Relaxed point defects in In2WO6 (P212121)

Each is one defect in a periodic cell, named by the atoms that it adds and removes. Nearby atoms may have rearranged, and its site needn't be the most stable one. Unless it was free, the lattice is the bulk crystal's, which may come from another functional.

O in place of one In atom (In31O97W16, charge -3), loosely relaxed in r2SCAN:
144
Lattice="9.6609 0 0 4.8304 -8.9219 0 0 0 -20.5361" pbc="T T T"
O 6.117 -4.674 -20.264
O 11.083 -4.647 -20.256
O 10.707 -7.562 -20.162
O 5.897 -7.589 -20.093
O 5.922 -1.372 -20.033
O 1.154 -1.365 -19.921
In 9.682 -3.317 -19.462
In 7.307 -6.285 -19.256
In 4.866 -3.296 -19.273
W 4.847 -0.015 -19.328
W 9.667 -0.037 -19.259
In 12.094 -6.302 -19.23
O 3.828 -1.478 -18.592
O 8.651 -1.502 -18.595
O 8.585 -7.653 -18.292
O 13.402 -7.65 -18.288
O 3.564 -4.657 -18.216
O 8.407 -4.601 -18.231
O 10.747 -8.741 -17.707
O 5.871 -8.745 -17.634
O 6.206 -3.082 -17.56
O 11.025 -3.103 -17.599
O 6.21 -5.83 -17.43
O 11.009 -5.845 -17.411
In 2.432 -1.262 -17.042
In 7.27 -1.262 -17.026
W 2.419 -4.407 -16.71
W 7.312 -4.424 -16.704
In 9.659 -7.258 -16.436
In 4.821 -7.197 -16.428
O 3.501 -2.943 -16.067
O 8.345 -2.943 -16.042
O 8.321 -8.827 -15.698
O 13.149 -8.81 -15.693
O 3.51 -5.68 -15.701
O 8.365 -5.689 -15.711
O 6.174 -4.376 -15.126
O 10.99 -4.365 -15.117
O 1.315 -1.244 -15.093
O 6.144 -1.236 -15.097
O 6.144 -7.419 -14.754
O 10.962 -7.423 -14.741
In 4.835 -2.81 -14.407
In 9.665 -2.799 -14.371
W 7.208 -8.887 -14.138
W 12.044 -8.887 -14.133
In 7.218 -5.723 -13.798
In 12.051 -5.727 -13.803
O 3.499 -1.375 -13.415
O 8.321 -1.376 -13.403
O 8.282 -7.552 -13.235
O 13.11 -7.557 -13.226
O 3.752 -4.297 -13.108
O 8.586 -4.308 -13.091
O 1.29 -0.196 -12.575
O 6.118 -0.199 -12.569
O 5.903 -3.223 -12.536
O 10.735 -3.222 -12.51
O 5.834 -5.977 -12.228
O 10.675 -5.964 -12.216
In 2.421 -1.883 -11.636
In 7.224 -1.885 -11.625
In 4.811 -7.783 -11.508
In 9.65 -7.767 -11.534
W 4.822 -4.517 -11.507
W 9.649 -4.52 -11.481
O 3.742 -5.869 -10.767
O 8.563 -5.859 -10.745
O 3.779 -3.139 -10.675
O 8.611 -3.123 -10.676
O 3.517 -0.198 -10.575
O 8.329 -0.222 -10.561
O 6.001 -4.263 -10.054
O 10.805 -4.272 -10.006
O 6.137 -1.354 -9.873
O 1.343 -1.323 -9.895
O 6.161 -7.519 -9.777
O 10.978 -7.513 -9.784
W 7.252 -8.869 -9.016
W 12.021 -8.878 -9.015
In 7.211 -5.608 -8.912
In 12.131 -5.58 -8.919
In 9.673 -2.565 -8.893
In 4.841 -2.657 -8.841
O 8.302 -7.452 -8.33
O 13.089 -7.465 -8.34
O 3.469 -1.256 -8.064
O 3.803 -4.296 -7.996
O 8.588 -4.25 -8.007
O 8.287 -1.26 -8.049
O 1.321 -0.162 -7.457
O 6.13 -0.186 -7.466
O 5.886 -5.847 -7.315
O 10.717 -5.835 -7.307
O 5.989 -3.106 -7.117
O 10.767 -3.072 -7.147
In 4.84 -7.578 -6.748
In 9.661 -7.646 -6.668
W 9.639 -4.488 -6.392
W 4.85 -4.427 -6.194
In 2.415 -1.655 -6.142
In 7.274 -1.687 -6.135
O 8.538 -5.936 -5.855
O 3.735 -5.952 -5.78
O 3.746 -3.18 -5.542
O 8.631 -0.108 -5.469
O 8.621 -3.215 -5.439
O 3.751 -0.122 -5.424
O 10.767 -7.723 -4.859
O 6.009 -4.662 -4.857
O 10.745 -4.598 -4.85
O 5.953 -7.728 -4.815
O 5.992 -1.48 -4.484
O 1.133 -1.545 -4.437
In 12.03 -6.252 -4.152
In 7.304 -6.188 -4.103
W 0.037 -0.067 -3.875
W 4.866 -0.236 -3.826
In 9.797 -3.224 -3.437
O 8.66 -7.475 -3.195
O 13.42 -7.595 -3.131
O 2.941 -3.646 -3.047
O 8.609 -1.39 -3.012
O 3.763 -4.831 -2.893
O 3.73 -1.211 -2.859
O 8.318 -4.569 -2.847
O 5.925 -8.765 -2.272
O 10.802 -8.689 -2.286
O 11.059 -5.652 -2.264
O 6.274 -5.824 -2.184
O 6.189 -2.953 -1.92
O 10.826 -2.907 -1.623
In 4.856 -7.091 -1.363
In 9.636 -6.971 -1.44
W 2.518 -4.362 -1.32
W 7.149 -4.33 -1.344
In 7.252 -1.151 -1.314
In 2.393 -1.177 -1.216
O 3.561 -3.048 -0.461
O 8.263 -2.988 -0.48
O 3.518 -5.803 -0.445
O 8.416 -5.657 -0.376
O 13.388 -8.741 -0.253
O 8.508 -8.686 -0.248

O in place of one In atom (In31O97W16, charge +2, atomic moments summing to 0.9 μB), loosely relaxed in r2SCAN:
144
Lattice="9.6609 0 0 4.8304 -8.9219 0 0 0 -20.5361" pbc="T T T"
O 6.117 -4.674 -20.275
O 10.734 -7.562 -20.189
O 10.891 -4.621 -20.158
O 5.934 -7.617 -20.134
O 1.059 -1.416 -19.953
O 5.937 -1.407 -20.004
W 4.859 -0.035 -19.3
In 7.288 -6.313 -19.202
In 4.856 -3.317 -19.232
In 9.537 -3.262 -19.195
W 0.022 -0.008 -19.229
In 12.08 -6.38 -19.146
O 3.823 -1.477 -18.606
O 8.576 -1.426 -18.602
O 8.592 -7.689 -18.303
O 13.454 -7.63 -18.267
O 3.48 -4.663 -18.27
O 8.334 -4.667 -18.203
O 5.905 -8.749 -17.664
O 10.771 -8.712 -17.729
O 10.989 -3.073 -17.552
O 6.169 -3.097 -17.538
O 6.158 -5.846 -17.404
O 10.972 -5.836 -17.4
In 2.456 -1.268 -17.025
In 7.226 -1.277 -16.998
W 2.4 -4.409 -16.689
W 7.239 -4.445 -16.641
In 4.819 -7.219 -16.371
In 9.637 -7.247 -16.415
O 3.51 -2.961 -16.09
O 8.321 -2.958 -16.076
O 8.327 -8.832 -15.694
O 13.15 -8.827 -15.697
O 3.499 -5.671 -15.714
O 8.332 -5.697 -15.689
O 6.143 -4.384 -15.074
O 10.98 -4.36 -15.104
O 1.326 -1.242 -15.095
O 6.13 -1.236 -15.09
O 6.136 -7.428 -14.707
O 10.96 -7.431 -14.734
In 4.81 -2.79 -14.408
In 9.65 -2.777 -14.424
W 7.21 -8.901 -14.135
W 12.034 -8.892 -14.143
In 7.238 -5.753 -13.77
In 12.064 -5.746 -13.824
O 3.511 -1.377 -13.391
O 8.338 -1.382 -13.412
O 13.126 -7.552 -13.258
O 8.303 -7.564 -13.245
O 3.696 -4.269 -13.067
O 8.578 -4.285 -13.107
O 6.157 -0.213 -12.552
O 5.828 -3.194 -12.506
O 10.719 -3.202 -12.502
O 1.321 -0.218 -12.546
O 10.716 -5.961 -12.205
O 5.835 -5.946 -12.198
In 7.265 -1.938 -11.668
In 4.8 -7.793 -11.589
In 9.649 -7.799 -11.576
W 9.688 -4.513 -11.565
In 2.455 -1.906 -11.632
W 4.793 -4.517 -11.526
O 8.585 -5.918 -10.86
O 3.735 -5.911 -10.781
O 8.575 -3.205 -10.646
O 8.358 -0.238 -10.556
O 3.697 -3.207 -10.549
O 3.528 -0.215 -10.524
O 5.976 -4.207 -10.054
O 10.775 -4.299 -9.981
O 6.168 -1.369 -9.903
O 1.314 -1.335 -9.879
O 10.951 -7.578 -9.784
O 6.135 -7.513 -9.823
In 7.296 -5.584 -9.202
W 7.171 -8.874 -9.076
In 12.019 -5.745 -9.098
W 7.224 -0.019 -9.063
In 4.852 -2.586 -8.88
In 9.664 -2.649 -8.911
O 13.057 -7.489 -8.338
O 8.176 -7.385 -8.343
O 8.312 -1.3 -8.057
O 4.202 -4.767 -8.049
O 8.532 -4.34 -7.962
O 3.438 -1.262 -8.038
O 5.407 -5.6 -7.697
O 6.147 -0.214 -7.45
O 1.281 -0.097 -7.449
O 10.743 -5.875 -7.314
O 10.778 -3.137 -7.159
O 5.885 -3.075 -7.085
In 9.59 -7.702 -6.831
In 4.712 -7.621 -6.723
W 9.653 -4.55 -6.418
In 7.33 -1.692 -6.188
In 2.327 -1.567 -6.177
W 4.853 -4.319 -6.064
O 8.593 -6.026 -5.796
O 3.802 -5.904 -5.723
O 8.604 -3.257 -5.469
O 3.618 -3.173 -5.545
O 3.793 -0.159 -5.38
O 8.564 -0.083 -5.413
O 5.931 -7.689 -4.866
O 10.843 -7.681 -4.852
O 6.056 -4.62 -4.82
O 10.755 -4.583 -4.836
O 1.076 -1.501 -4.472
O 6.047 -1.486 -4.517
In 12.099 -6.099 -4.136
In 7.337 -6.271 -4.033
W 5.099 -0.074 -3.971
W 0.031 -0.027 -3.842
In 9.651 -3.203 -3.514
O 4.294 -2.966 -3.155
O 8.629 -7.698 -3.119
O 13.432 -7.474 -3.147
O 8.622 -1.334 -2.963
O 3.728 -1.707 -2.935
O 8.393 -4.709 -2.82
O 3.55 -4.068 -2.846
O 10.749 -8.84 -2.29
O 5.961 -8.729 -2.299
O 11.194 -5.635 -2.252
O 6.217 -5.774 -2.221
O 6.352 -2.945 -1.902
O 10.983 -2.936 -1.869
In 9.641 -7.014 -1.413
In 4.832 -7.034 -1.327
W 7.204 -4.385 -1.283
In 7.322 -1.178 -1.172
In 2.327 -1.108 -1.109
W 11.964 -4.322 -1.039
O 8.377 -3.055 -0.46
O 3.498 -5.673 -0.438
O 8.388 -5.744 -0.373
O 3.434 -2.99 -0.394
O 8.565 -8.727 -0.296
O 13.388 -8.65 -0.258

O in place of one In atom (In31O97W16, charge -2, atomic moments summing to 0.9 μB), loosely relaxed in r2SCAN:
144
Lattice="9.6609 0 0 4.8304 -8.9219 0 0 0 -20.5361" pbc="T T T"
O 10.709 -7.557 -20.183
O 6.134 -4.675 -20.247
O 11.048 -4.626 -20.25
O 5.91 -7.601 -20.109
O 5.93 -1.38 -20.028
O 1.122 -1.39 -19.947
In 9.639 -3.294 -19.362
W 4.842 -0.017 -19.336
In 7.308 -6.299 -19.241
In 12.08 -6.344 -19.168
In 4.879 -3.299 -19.247
W 9.675 -0.03 -19.247
O 3.828 -1.488 -18.603
O 8.634 -1.476 -18.586
O 8.589 -7.67 -18.294
O 13.427 -7.654 -18.27
O 3.54 -4.649 -18.234
O 8.396 -4.624 -18.223
O 5.899 -8.743 -17.652
O 10.753 -8.73 -17.721
O 6.208 -3.084 -17.551
O 11.02 -3.09 -17.588
O 6.202 -5.835 -17.424
O 10.99 -5.833 -17.408
In 2.451 -1.262 -17.033
In 7.252 -1.262 -17.008
W 2.424 -4.402 -16.696
W 7.301 -4.433 -16.679
In 9.659 -7.262 -16.426
In 4.83 -7.208 -16.405
O 3.512 -2.949 -16.072
O 8.346 -2.95 -16.05
O 8.326 -8.829 -15.699
O 13.154 -8.815 -15.693
O 3.505 -5.682 -15.713
O 8.363 -5.695 -15.704
O 6.17 -4.379 -15.116
O 10.991 -4.359 -15.117
O 1.318 -1.241 -15.098
O 6.141 -1.231 -15.096
O 6.149 -7.415 -14.745
O 10.97 -7.417 -14.743
In 4.839 -2.8 -14.399
In 9.662 -2.792 -14.374
W 7.208 -8.89 -14.135
W 12.048 -8.882 -14.128
In 7.225 -5.725 -13.781
In 12.052 -5.725 -13.8
O 3.501 -1.374 -13.414
O 8.325 -1.373 -13.405
O 8.289 -7.555 -13.242
O 13.118 -7.553 -13.235
O 3.756 -4.297 -13.121
O 8.588 -4.3 -13.096
O 1.29 -0.196 -12.575
O 6.122 -0.198 -12.571
O 5.901 -3.221 -12.536
O 10.73 -3.221 -12.51
O 5.838 -5.979 -12.222
O 10.678 -5.965 -12.215
In 2.418 -1.885 -11.643
In 7.232 -1.891 -11.631
In 4.808 -7.78 -11.513
In 9.645 -7.769 -11.542
W 4.819 -4.518 -11.514
W 9.653 -4.522 -11.486
O 3.739 -5.874 -10.783
O 8.56 -5.867 -10.763
O 3.766 -3.149 -10.682
O 8.601 -3.137 -10.667
O 3.516 -0.206 -10.577
O 8.329 -0.227 -10.565
O 5.992 -4.258 -10.056
O 10.797 -4.276 -10
O 6.144 -1.358 -9.876
O 1.347 -1.334 -9.892
O 6.154 -7.525 -9.777
O 10.966 -7.519 -9.787
W 7.245 -8.876 -9.027
W 12.012 -8.876 -9.029
In 7.207 -5.609 -8.948
In 12.132 -5.574 -8.93
In 4.829 -2.648 -8.862
In 9.662 -2.564 -8.898
O 13.082 -7.455 -8.357
O 8.291 -7.444 -8.344
O 3.48 -1.243 -8.056
O 3.804 -4.291 -8.01
O 8.587 -4.264 -7.996
O 8.296 -1.247 -8.044
O 1.322 -0.164 -7.456
O 6.132 -0.188 -7.466
O 5.885 -5.841 -7.334
O 10.727 -5.842 -7.283
O 5.984 -3.098 -7.121
O 10.756 -3.078 -7.146
In 4.84 -7.58 -6.784
In 9.615 -7.677 -6.695
W 9.642 -4.506 -6.401
W 4.868 -4.422 -6.222
In 2.399 -1.67 -6.157
In 7.278 -1.68 -6.151
O 3.742 -5.955 -5.792
O 8.552 -5.941 -5.831
O 3.74 -3.199 -5.558
O 8.602 -0.075 -5.461
O 8.605 -3.218 -5.437
O 3.718 -0.143 -5.406
O 10.706 -7.747 -4.887
O 6.011 -4.67 -4.871
O 5.946 -7.713 -4.819
O 10.762 -4.557 -4.835
O 5.974 -1.488 -4.49
O 1.107 -1.518 -4.439
In 11.99 -6.301 -4.262
In 7.305 -6.188 -4.087
W 0.026 -0.032 -3.888
W 4.84 -0.268 -3.823
In 9.708 -3.185 -3.474
O 8.645 -7.494 -3.17
O 13.409 -7.527 -3.151
O 3.201 -3.66 -3.054
O 8.59 -1.354 -2.997
O 3.686 -1.253 -2.869
O 3.908 -4.758 -2.809
O 8.345 -4.612 -2.818
O 5.9 -8.733 -2.274
O 10.777 -8.703 -2.299
O 11.194 -5.641 -2.323
O 6.241 -5.793 -2.173
O 6.23 -2.953 -1.901
O 10.876 -2.941 -1.715
In 9.67 -6.951 -1.46
In 4.822 -7.081 -1.347
W 7.171 -4.343 -1.312
In 7.26 -1.14 -1.28
W 2.476 -4.366 -1.218
In 2.348 -1.143 -1.212
O 3.577 -3.053 -0.493
O 8.306 -3.004 -0.464
O 3.497 -5.797 -0.372
O 8.428 -5.686 -0.373
O 8.511 -8.703 -0.257
O 13.377 -8.713 -0.242

W in place of one O atom (In32O95W17, charge +2), loosely relaxed in r2SCAN:
144
Lattice="9.6609 0 0 4.8304 -8.9219 0 0 0 -20.5361" pbc="T T T"
O 6.088 -4.694 -20.364
O 10.693 -7.637 -20.204
O 10.869 -4.624 -20.235
O 5.84 -1.375 -20.088
O 1.03 -1.39 -19.717
In 6.97 -6.507 -19.253
In 4.84 -3.289 -19.302
W 9.593 -8.899 -19.232
In 11.895 -6.289 -19.118
In 9.587 -3.327 -19.106
W 9.45 -0.022 -18.886
O 3.768 -1.471 -18.608
O 8.447 -1.558 -18.549
O 8.553 -7.625 -18.281
O 8.22 -4.733 -18.276
O 13.356 -7.474 -18.237
O 3.422 -4.57 -18.237
O 10.701 -8.73 -17.696
O 6.096 -3.128 -17.564
O 5.821 -8.718 -17.496
O 10.934 -3.038 -17.468
O 6.056 -5.881 -17.382
O 10.895 -5.786 -17.367
In 2.429 -1.266 -16.975
In 7.094 -1.339 -16.91
W 7.202 -4.488 -16.697
W 2.414 -4.377 -16.643
In 9.614 -7.22 -16.366
In 4.763 -7.18 -16.207
O 8.263 -3 -16.079
O 3.487 -2.939 -16.039
O 8.295 -8.803 -15.694
O 13.078 -8.812 -15.714
O 3.436 -5.651 -15.67
O 8.283 -5.699 -15.703
O 6.099 -4.401 -15.101
O 10.947 -4.339 -15.076
O 1.305 -1.217 -15.059
O 6.076 -1.211 -15.038
O 10.939 -7.39 -14.704
O 6.129 -7.405 -14.647
In 4.824 -2.807 -14.366
In 9.617 -2.771 -14.418
W 7.219 -8.891 -14.092
W 12.015 -8.842 -14.096
In 7.214 -5.714 -13.766
In 12.001 -5.689 -13.745
O 3.506 -1.364 -13.386
O 8.314 -1.355 -13.423
O 13.125 -7.524 -13.262
O 8.298 -7.542 -13.232
O 3.739 -4.284 -13.09
O 8.56 -4.271 -13.093
O 5.885 -3.213 -12.495
O 10.697 -3.203 -12.502
O 1.31 -0.197 -12.526
O 6.134 -0.17 -12.53
O 5.859 -5.956 -12.169
O 10.666 -5.95 -12.159
In 7.261 -1.892 -11.655
In 2.412 -1.894 -11.632
In 4.823 -7.762 -11.541
In 9.615 -7.757 -11.523
W 4.822 -4.511 -11.509
W 9.633 -4.485 -11.515
O 3.725 -5.889 -10.803
O 8.545 -5.867 -10.785
O 3.722 -3.169 -10.647
O 8.563 -3.152 -10.629
O 8.367 -0.21 -10.579
O 3.554 -0.236 -10.525
O 5.935 -4.247 -9.994
O 10.765 -4.241 -9.984
O 1.367 -1.325 -9.859
O 6.207 -1.333 -9.882
O 10.975 -7.508 -9.767
O 6.149 -7.536 -9.747
W 12.069 -8.856 -9.076
In 12.094 -5.6 -9.068
W 7.241 -8.875 -9.02
In 7.265 -5.598 -9.045
In 9.694 -2.581 -8.905
In 4.808 -2.549 -8.943
O 8.302 -7.41 -8.388
O 13.118 -7.411 -8.393
O 8.389 -1.202 -8.059
O 3.756 -4.291 -8.008
O 8.588 -4.256 -7.957
O 3.504 -1.236 -8.001
O 6.212 -0.175 -7.462
O 1.396 -0.152 -7.384
O 5.947 -5.848 -7.347
O 10.783 -5.817 -7.313
O 5.945 -3.102 -7.219
O 10.805 -3.062 -7.11
In 4.857 -7.627 -6.855
In 9.677 -7.65 -6.841
W 4.853 -4.502 -6.479
W 9.714 -4.497 -6.445
In 7.319 -1.76 -6.305
In 2.505 -1.673 -6.087
O 3.811 -6.003 -5.845
O 8.675 -5.984 -5.804
O 3.81 -3.301 -5.456
O 8.607 -3.223 -5.456
O 3.88 -0.098 -5.468
O 8.621 -0.105 -5.47
O 10.89 -7.658 -4.876
O 6.052 -4.602 -4.945
O 10.784 -4.496 -4.831
O 5.96 -7.655 -4.748
O 6.176 -1.482 -4.554
O 1.175 -1.414 -4.378
In 12.125 -6.01 -4.203
In 7.391 -6.157 -4.133
W 14.46 -8.885 -3.967
W 5.113 -0.064 -4.004
In 9.652 -3.108 -3.582
In 5.092 -3.399 -3.534
O 4.022 -1.6 -3.302
O 8.64 -7.671 -3.176
O 13.331 -7.527 -3.201
O 8.744 -1.259 -2.853
O 3.589 -4.733 -2.752
O 8.469 -4.64 -2.783
O 6.257 -5.557 -2.368
O 10.757 -8.809 -2.287
O 5.91 -8.413 -2.162
O 11.063 -5.793 -2.242
O 11.045 -3.06 -1.985
O 6.4 -2.908 -1.967
In 2.915 -1.469 -1.674
In 4.665 -6.573 -1.621
In 9.624 -7.089 -1.429
W 11.95 -4.468 -1.207
W 7.397 -4.379 -1.201
In 7.312 -1.096 -1.162
O 3.558 -3.185 -0.555
W 6.213 -8.806 -0.364
O 8.329 -5.807 -0.393
O 8.388 -3.021 -0.413
O 13.709 -8.718 -0.258
O 3.38 -5.828 -0.274
O 8.295 -8.627 -0.15

W in place of one O atom (In32O95W17, charge +4), loosely relaxed in r2SCAN:
144
Lattice="9.6609 0 0 4.8304 -8.9219 0 0 0 -20.5361" pbc="T T T"
O 10.953 -4.818 -20.296
O 6.2 -4.545 -20.203
O 10.724 -7.711 -20.147
O 5.876 -7.556 -20.11
O 1.027 -1.432 -20.027
In 4.365 -3.286 -19.521
W 7.028 -2.852 -19.428
W 0.049 -0.01 -19.311
W 9.477 -8.776 -19.156
In 12.1 -6.398 -19.188
In 7.166 -6.191 -19.191
In 9.985 -3.348 -19.23
O 8.41 -1.492 -18.75
O 3.745 -1.388 -18.611
O 8.292 -4.43 -18.365
O 8.554 -7.501 -18.282
O 3.488 -4.682 -18.27
O 13.41 -7.737 -18.221
O 5.904 -8.812 -17.698
O 10.733 -8.839 -17.747
O 6.407 -2.912 -17.685
O 11.121 -3.072 -17.522
O 11.036 -5.883 -17.358
O 6.273 -5.744 -17.34
In 2.459 -1.289 -16.897
In 7.455 -1.059 -16.854
W 2.533 -4.473 -16.592
W 7.46 -4.45 -16.5
In 4.932 -7.236 -16.393
In 9.821 -7.307 -16.271
O 3.609 -2.976 -16.059
O 8.454 -2.895 -16.082
O 8.371 -8.759 -15.717
O 3.618 -5.679 -15.694
O 8.533 -5.642 -15.721
O 13.296 -8.728 -15.563
O 6.263 -4.257 -15.132
O 11.051 -4.342 -15.101
O 6.233 -1.144 -15.07
O 1.363 -1.165 -15.047
O 6.268 -7.283 -14.728
O 11.094 -7.356 -14.646
In 4.882 -2.672 -14.35
In 9.746 -2.736 -14.331
W 7.264 -8.799 -14.069
W 12.139 -8.85 -13.965
In 12.09 -5.687 -13.692
In 7.228 -5.67 -13.599
O 3.552 -1.289 -13.389
O 8.386 -1.358 -13.338
O 8.374 -7.491 -13.229
O 13.183 -7.509 -13.14
O 8.651 -4.267 -13.13
O 3.792 -4.243 -13.114
O 1.332 -0.106 -12.572
O 5.941 -3.238 -12.54
O 10.776 -3.201 -12.494
O 6.154 -0.174 -12.518
O 5.832 -5.96 -12.122
O 10.715 -5.948 -12.137
In 7.235 -1.927 -11.587
In 2.432 -1.838 -11.632
In 9.655 -7.743 -11.462
W 4.791 -4.481 -11.478
W 9.689 -4.491 -11.471
In 4.835 -7.76 -11.416
O 3.712 -5.829 -10.766
O 8.549 -5.833 -10.802
O 3.77 -3.1 -10.662
O 8.617 -3.136 -10.649
O 3.506 -0.192 -10.555
O 8.337 -0.225 -10.543
O 5.957 -4.207 -9.999
O 10.801 -4.229 -9.974
O 1.318 -1.278 -9.913
O 6.144 -1.309 -9.885
O 6.13 -7.485 -9.711
O 10.967 -7.498 -9.73
W 7.225 -8.874 -9.008
W 12.047 -8.881 -9.023
In 7.217 -5.601 -9.014
In 12.069 -5.618 -8.994
In 4.831 -2.561 -8.877
In 9.673 -2.533 -8.895
O 8.274 -7.416 -8.388
O 13.097 -7.431 -8.364
O 3.737 -4.275 -7.989
O 8.559 -4.259 -8.006
O 3.462 -1.241 -8.03
O 8.305 -1.234 -8.023
O 1.318 -0.194 -7.439
O 6.144 -0.208 -7.446
O 5.902 -5.853 -7.275
O 10.731 -5.839 -7.303
O 5.915 -3.118 -7.13
O 10.744 -3.087 -7.136
In 4.784 -7.685 -6.786
In 9.642 -7.667 -6.822
W 9.637 -4.517 -6.466
W 4.8 -4.532 -6.429
In 7.225 -1.723 -6.178
In 2.402 -1.697 -6.141
O 3.712 -5.995 -5.855
O 8.564 -5.996 -5.877
O 3.728 -3.259 -5.455
O 8.533 -3.264 -5.467
O 3.698 -0.083 -5.476
O 8.506 -0.13 -5.432
O 5.828 -7.738 -4.857
O 10.717 -7.714 -4.876
O 10.719 -4.577 -4.861
O 5.896 -4.62 -4.806
O 1.072 -1.475 -4.463
O 5.898 -1.515 -4.491
In 7.199 -6.274 -4.323
In 12.031 -6.16 -4.237
W 4.817 -0.058 -3.953
W 9.556 -0.069 -3.877
In 4.816 -3.201 -3.56
In 9.654 -3.14 -3.647
O 8.501 -7.563 -3.19
O 13.315 -7.548 -3.169
O 3.744 -1.398 -3.03
O 3.452 -4.662 -2.871
O 8.408 -4.659 -2.857
O 8.533 -1.369 -2.917
O 5.855 -8.706 -2.283
O 10.706 -8.718 -2.344
O 10.961 -5.817 -2.284
O 6.117 -5.78 -2.244
O 6.257 -3.067 -1.956
O 10.891 -3.062 -1.965
W 7.245 -4.58 -1.491
In 9.596 -7.156 -1.398
In 4.701 -7.094 -1.39
W 11.955 -4.509 -1.388
In 2.337 -1.168 -1.419
In 7.078 -1.052 -1.181
O 3.269 -2.98 -0.674
O 8.239 -5.895 -0.461
O 3.532 -5.691 -0.396
O 8.572 -8.861 -0.273
O 8.311 -3.22 -0.281
O 13.368 -8.653 -0.237

W in place of one O atom (In32O95W17, charge +6), loosely relaxed in r2SCAN:
144
Lattice="9.6609 0 0 4.8304 -8.9219 0 0 0 -20.5361" pbc="T T T"
O 5.997 -7.631 -20.37
O 6.171 -4.785 -20.258
O 10.834 -4.754 -20.274
O 11.047 -7.749 -20.091
O 5.958 -1.465 -20.112
W 14.366 -8.822 -19.231
In 4.91 -3.369 -19.209
W 4.981 -0.065 -19.19
In 7.184 -6.441 -19.007
In 11.997 -6.238 -19.018
In 9.638 -3.566 -18.954
O 8.847 -1.491 -18.674
O 3.89 -1.494 -18.64
O 8.763 -7.648 -18.319
O 13.491 -7.616 -18.258
O 6.226 -8.875 -18.228
O 8.254 -4.822 -18.188
O 3.534 -4.647 -18.185
O 10.865 -8.814 -17.684
O 6.259 -3.125 -17.562
O 11.098 -3.018 -17.587
O 6.097 -5.951 -17.274
O 10.926 -5.74 -17.332
In 2.527 -1.241 -16.987
In 7.315 -1.363 -16.901
W 2.497 -4.353 -16.555
W 7.22 -4.489 -16.521
In 9.675 -7.205 -16.33
In 4.782 -7.201 -16.109
O 8.388 -3.032 -16.081
O 3.583 -2.922 -16.049
O 8.323 -8.756 -15.723
O 13.178 -8.828 -15.739
O 8.334 -5.686 -15.631
O 3.482 -5.646 -15.643
O 1.328 -1.146 -15.159
O 11.012 -4.283 -15.077
O 6.156 -1.213 -15.07
O 6.12 -4.37 -15.045
O 11.025 -7.37 -14.73
O 6.193 -7.345 -14.622
In 9.689 -2.7 -14.367
In 4.851 -2.737 -14.301
W 7.243 -8.867 -14.078
W 12.021 -8.858 -14.062
In 12.027 -5.696 -13.679
In 7.253 -5.721 -13.625
O 3.497 -1.354 -13.394
O 8.339 -1.333 -13.404
O 13.165 -7.525 -13.287
O 8.346 -7.557 -13.234
O 3.749 -4.261 -13.094
O 8.578 -4.229 -13.109
O 1.3 -0.191 -12.57
O 6.129 -0.147 -12.553
O 5.886 -3.209 -12.469
O 10.709 -3.198 -12.494
O 5.839 -5.958 -12.117
O 10.646 -5.955 -12.15
In 2.402 -1.883 -11.619
In 7.256 -1.895 -11.63
In 4.79 -7.77 -11.525
In 9.602 -7.753 -11.467
W 4.785 -4.507 -11.476
W 9.622 -4.484 -11.507
O 3.672 -5.875 -10.816
O 8.502 -5.857 -10.817
O 3.698 -3.159 -10.634
O 8.543 -3.164 -10.625
O 8.319 -0.209 -10.571
O 3.503 -0.229 -10.52
O 5.882 -4.233 -9.951
O 10.731 -4.245 -9.971
O 1.34 -1.327 -9.856
O 6.144 -1.307 -9.895
O 6.096 -7.522 -9.728
O 10.919 -7.511 -9.739
W 12.019 -8.873 -9.051
In 7.213 -5.601 -9.055
In 12.014 -5.638 -9.073
W 7.185 -8.865 -9.019
In 9.655 -2.579 -8.913
In 4.76 -2.512 -8.931
O 8.239 -7.4 -8.372
O 13.073 -7.411 -8.411
O 8.322 -1.232 -8.076
O 3.637 -4.273 -7.994
O 8.516 -4.272 -7.952
O 3.488 -1.188 -7.955
O 1.325 -0.181 -7.397
O 6.177 -0.177 -7.415
O 10.703 -5.871 -7.274
O 5.877 -5.821 -7.299
O 5.838 -3.103 -7.169
O 10.709 -3.093 -7.107
In 4.79 -7.646 -6.874
In 9.565 -7.728 -6.799
W 4.731 -4.515 -6.518
W 9.643 -4.54 -6.47
In 7.292 -1.825 -6.316
In 2.402 -1.712 -6.134
O 3.713 -6.018 -5.867
O 8.592 -6.049 -5.792
O 8.532 -0.163 -5.529
O 3.69 -3.297 -5.423
O 8.503 -3.318 -5.422
O 3.711 -0.125 -5.321
O 5.86 -4.595 -4.852
O 5.85 -7.69 -4.818
O 10.709 -4.529 -4.829
O 10.627 -7.672 -4.737
O 6.052 -1.543 -4.549
O 1.063 -1.488 -4.421
In 7.192 -6.072 -4.281
In 12.013 -6.083 -4.276
W 4.999 -0.218 -3.957
W 9.563 -0.054 -4.032
In 4.831 -3.351 -3.568
In 9.591 -3.215 -3.565
O 13.133 -7.648 -3.299
O 3.913 -1.545 -3.028
O 8.617 -1.387 -2.906
O 8.378 -7.709 -2.821
O 8.288 -4.74 -2.782
O 3.61 -4.811 -2.664
O 5.763 -8.5 -2.353
O 10.733 -8.789 -2.287
O 11.045 -5.714 -2.325
O 6.282 -6.073 -2.129
O 11.022 -3.075 -1.952
O 6.248 -3.117 -1.936
In 4.376 -6.892 -1.63
W 7.212 -7.748 -1.373
In 2.64 -1.439 -1.368
In 7.24 -1.162 -1.282
In 10.064 -7.062 -1.231
W 12.022 -4.463 -1.205
W 7.317 -4.404 -1.177
O 8.214 -6.164 -0.498
O 13.543 -8.821 -0.373
O 8.46 -3.293 -0.351
O 3.492 -3.166 -0.422
O 3.381 -5.84 -0.254
O 8.674 -8.575 -0.243
